Relaxed structures: Cmcm YSi(001) on Pm-3m SrMg(100)

4 cells of YSi(001) on 5 of SrMg(100), with [100] along [010]; the film is strained by −0.7% and −2.3% in the plane and +1.3% along its normal. The learned potential PET-MAD placed the film on the substrate, for up to three pairs of terminations. DFT then relaxed up to 6 Å on each side of the interface, with the rest of the substrate held and the rest of the film rigid, and the same atoms of each slab alone.

The interface (15 Mg, 24 Si, 15 Sr and 24 Y atoms), relaxed in r2SCAN+rVV10:
78
Lattice="4.1791 0 0 0 20.8954 0 0 0 35.84" pbc="T T F"
Sr 4.177 0.006 6.864
Sr 4.177 4.185 6.864
Sr 4.177 8.364 6.864
Sr 4.177 12.543 6.864
Sr 4.177 16.722 6.864
Mg 2.089 2.093 8.932
Mg 2.089 6.272 8.932
Mg 2.089 10.451 8.932
Mg 2.089 14.63 8.932
Mg 2.089 18.809 8.932
Sr 4.176 0 10.993
Sr 4.176 4.179 10.993
Sr 4.176 8.358 10.993
Sr 4.176 12.537 10.993
Sr 4.176 16.716 10.993
Mg 2.089 18.796 12.903
Mg 2.088 2.357 13.013
Mg 2.089 14.591 13.185
Mg 2.089 5.667 13.355
Mg 2.089 10.763 13.651
Sr 4.178 0.055 14.657
Sr 0.002 16.99 15.048
Sr 0 7.943 15.125
Sr 0.004 3.804 15.79
Sr 0.002 13.075 15.794
Mg 2.091 10.268 16.87
Mg 2.093 19.194 16.893
Mg 2.095 6.033 17.679
Mg 2.095 16.019 17.735
Mg 0.007 0.525 17.916
Si 0.006 4.973 19.118
Y 2.096 2.778 19.167
Y 0.007 8.172 19.166
Si 0.005 15.22 19.238
Y 2.095 13.098 19.292
Y 0.006 18.34 19.296
Si 2.096 20.514 19.35
Si 2.097 10.223 19.478
Y 2.096 5.708 21.142
Y 0.006 0.469 21.222
Si 0.006 3.445 21.153
Si 2.096 8.623 21.247
Si 0.006 13.85 21.234
Y 2.096 16.092 21.21
Y 0.007 10.918 21.332
Si 2.096 19.074 21.262
Y 2.096 2.747 23.139
Si 0.007 4.996 23.152
Y 0.007 7.935 23.194
Si 2.096 10.19 23.229
Y 2.096 13.179 23.194
Si 0.007 15.458 23.196
Y 0.006 18.393 23.191
Si 2.096 20.664 23.201
Y 0.007 0.447 25.14
Si 0.006 3.424 25.124
Y 2.097 5.67 25.14
Si 2.096 8.648 25.124
Y 0.007 10.894 25.14
Si 0.006 13.872 25.124
Y 2.097 16.118 25.14
Si 2.096 19.096 25.124
Y 2.096 2.703 27.084
Si 0.006 4.966 27.086
Y 0.007 7.927 27.084
Si 2.096 10.19 27.086
Y 2.096 13.151 27.084
Si 0.006 15.414 27.086
Y 0.007 18.375 27.084
Si 2.096 20.637 27.086
Y 0.005 0.374 29.017
Si 0.006 3.549 29.017
Y 2.095 5.598 29.017
Si 2.095 8.773 29.017
Y 0.005 10.822 29.017
Si 0.006 13.997 29.017
Y 2.095 16.046 29.017
Si 2.095 19.221 29.017

The strained slab of Cmcm YSi(001) alone (24 Si and 24 Y atoms), relaxed in r2SCAN+rVV10:
48
Lattice="4.1791 0 0 0 20.8954 0 0 0 23.04" pbc="T T F"
Y 2.104 2.802 6.621
Si 0.015 4.858 6.614
Y 0.015 8.025 6.621
Si 2.104 10.082 6.614
Y 2.104 13.249 6.621
Si 0.015 15.306 6.614
Y 0.015 18.473 6.621
Si 2.104 20.529 6.614
Y 0.015 0.479 8.561
Si 0.015 3.467 8.564
Y 2.104 5.703 8.561
Si 2.104 8.691 8.564
Y 0.015 10.927 8.561
Si 0.015 13.915 8.564
Y 2.104 16.151 8.561
Si 2.104 19.139 8.564
Y 2.104 2.734 10.521
Si 0.015 5.012 10.548
Y 0.015 7.958 10.521
Si 2.104 10.236 10.548
Y 2.104 13.182 10.521
Si 0.015 15.46 10.548
Y 0.015 18.406 10.521
Si 2.104 20.684 10.547
Y 0.015 0.445 12.49
Si 0.014 3.423 12.473
Y 2.104 5.669 12.49
Si 2.104 8.647 12.473
Y 0.015 10.893 12.49
Si 0.014 13.87 12.473
Y 2.104 16.116 12.49
Si 2.104 19.094 12.473
Y 2.104 2.701 14.434
Si 0.014 4.964 14.436
Y 0.015 7.925 14.434
Si 2.104 10.188 14.436
Y 2.104 13.149 14.434
Si 0.014 15.412 14.436
Y 0.015 18.373 14.434
Si 2.104 20.636 14.436
Y 0.013 0.373 16.366
Si 0.014 3.548 16.367
Y 2.103 5.596 16.366
Si 2.103 8.772 16.367
Y 0.013 10.82 16.366
Si 0.014 13.995 16.367
Y 2.103 16.044 16.366
Si 2.103 19.219 16.367

The interface (15 Mg, 24 Si, 15 Sr and 24 Y atoms), relaxed in r2SCAN+rVV10:
78
Lattice="4.1791 0 0 0 20.8954 0 0 0 35.84" pbc="T T F"
Mg 2.089 2.089 6.549
Mg 2.089 6.268 6.549
Mg 2.089 10.447 6.549
Mg 2.089 14.626 6.549
Mg 2.089 18.805 6.549
Sr 0 0 8.593
Sr 0 4.179 8.593
Sr 0 8.358 8.593
Sr 0 12.537 8.593
Sr 0 16.716 8.593
Mg 2.093 2.092 10.683
Mg 2.093 6.272 10.683
Mg 2.093 10.451 10.683
Mg 2.093 14.63 10.683
Mg 2.093 18.809 10.683
Sr 0.006 12.447 12.533
Sr 0.006 0.012 12.734
Sr 0.007 8.373 12.673
Sr 0.006 16.764 12.673
Sr 0.008 4.149 13.178
Mg 2.097 14.538 14.228
Mg 2.099 10.423 14.666
Mg 2.097 18.802 14.676
Mg 2.099 6.869 15.016
Mg 2.099 1.315 15.349
Sr 0.012 12.735 16.462
Sr 0.013 8.995 17.183
Sr 2.106 4.247 17.301
Sr 0.013 19.995 17.33
Sr 2.107 15.921 17.36
Si 0.017 14.157 19.477
Y 2.106 1.494 19.645
Si 0.017 3.653 19.633
Si 2.106 8.836 19.633
Y 2.106 11.931 19.586
Y 0.017 6.671 19.732
Si 2.106 19.322 19.655
Y 0.017 17.215 19.86
Y 0.017 9.691 21.521
Si 0.017 12.685 21.488
Y 2.106 14.909 21.517
Si 0.017 2.197 21.572
Y 2.106 4.443 21.575
Si 2.106 7.43 21.603
Y 0.017 20.147 21.595
Si 2.106 17.907 21.65
Y 2.106 1.539 23.529
Y 0.017 6.758 23.537
Si 2.106 9.033 23.537
Y 2.106 11.997 23.482
Si 0.017 14.256 23.52
Si 0.017 3.805 23.551
Y 0.017 17.209 23.553
Si 2.107 19.484 23.571
Si 0.016 2.242 25.466
Y 2.107 4.488 25.482
Si 2.106 7.466 25.466
Y 0.017 9.712 25.482
Si 0.016 12.69 25.466
Y 2.107 14.936 25.482
Si 2.106 17.914 25.466
Y 0.017 20.16 25.482
Y 2.107 1.521 27.426
Si 0.017 3.784 27.428
Y 0.017 6.745 27.426
Si 2.106 9.008 27.428
Y 2.107 11.969 27.426
Si 0.017 14.231 27.428
Y 0.017 17.192 27.426
Si 2.106 19.455 27.428
Si 0.016 2.367 29.359
Y 2.105 4.416 29.359
Si 2.105 7.591 29.359
Y 0.015 9.64 29.359
Si 0.016 12.815 29.359
Y 2.105 14.864 29.359
Si 2.105 18.039 29.359
Y 0.015 20.087 29.359
